Relaxed point defects in MoSSe (R3m)

Each is one defect in a periodic cell, named by the atoms that it adds and removes. Nearby atoms may have rearranged, and its site needn't be the most stable one. Unless it was free, the lattice is the bulk crystal's, which may come from another functional.

One Mo vacancy (Mo24S25Se25), relaxed in r2SCAN+rVV10:
74
Lattice="-8.1012 -4.6772 6.3379 0 9.3545 6.3379 -8.1012 4.6772 -6.3379" pbc="T T T"
Se -9.69 3.76 -4.695
Se -6.512 3.76 -4.695
Se -8.101 6.512 -4.695
S -12.978 1.862 -1.543
S -9.72 1.869 -1.523
S -6.483 1.869 -1.523
S -3.225 1.862 -1.543
S -11.343 4.68 -1.523
S -8.101 4.677 -1.52
S -4.86 4.68 -1.523
S -9.724 7.483 -1.523
S -6.478 7.483 -1.523
S -8.101 10.308 -1.543
Mo -9.709 0.002 0.009
Mo -6.494 0.002 0.009
Mo -11.351 2.801 -0.014
Mo -8.101 2.806 -0.002
Mo -4.852 2.801 -0.014
Mo -12.954 5.623 0.009
Mo -9.721 5.613 -0.002
Mo -6.481 5.613 -0.002
Mo -3.249 5.623 0.009
Mo -11.346 8.407 0.009
Mo -8.101 8.429 -0.014
Mo -4.856 8.407 0.009
Se -12.997 1.851 1.642
Se -3.205 1.851 1.642
Se -8.101 10.33 1.642
Se -11.348 -0.932 1.688
Se -8.101 -0.933 1.716
Se -4.854 -0.932 1.688
Se -9.73 1.878 1.69
Se -6.473 1.878 1.69
Se -14.582 4.67 1.688
Se -11.34 4.666 1.69
Se -8.101 4.677 1.691
Se -4.863 4.666 1.69
Se -1.62 4.67 1.688
Se -12.959 7.482 1.716
Se -9.711 7.487 1.69
Se -6.491 7.487 1.69
Se -3.243 7.482 1.716
Se -11.335 10.293 1.688
Se -4.867 10.293 1.688
S -8.101 -2.733 4.782
S -9.727 0.045 4.82
S -6.476 0.045 4.82
S -11.336 2.81 4.831
S -8.101 2.822 4.835
S -4.866 2.81 4.831
S -12.925 5.586 4.82
S -9.708 5.605 4.835
S -6.494 5.605 4.835
S -3.277 5.586 4.82
S -14.518 8.382 4.782
S -11.3 8.401 4.82
S -8.101 8.412 4.831
S -4.903 8.401 4.82
S -1.684 8.382 4.782
Mo -9.687 -1.85 6.286
Mo -6.515 -1.85 6.286
Mo -8.101 0.954 6.348
Mo -11.326 6.539 6.348
Mo -4.877 6.539 6.348
Mo -14.547 6.567 6.286
Mo -1.656 6.567 6.286
Mo -12.961 9.314 6.286
Mo -3.241 9.314 6.286
Mo -9.72 3.743 6.361
Mo -6.482 3.743 6.361
Mo -8.101 6.547 6.361
Se -8.101 2.807 8.056
Se -9.721 5.613 8.056
Se -6.481 5.613 8.056
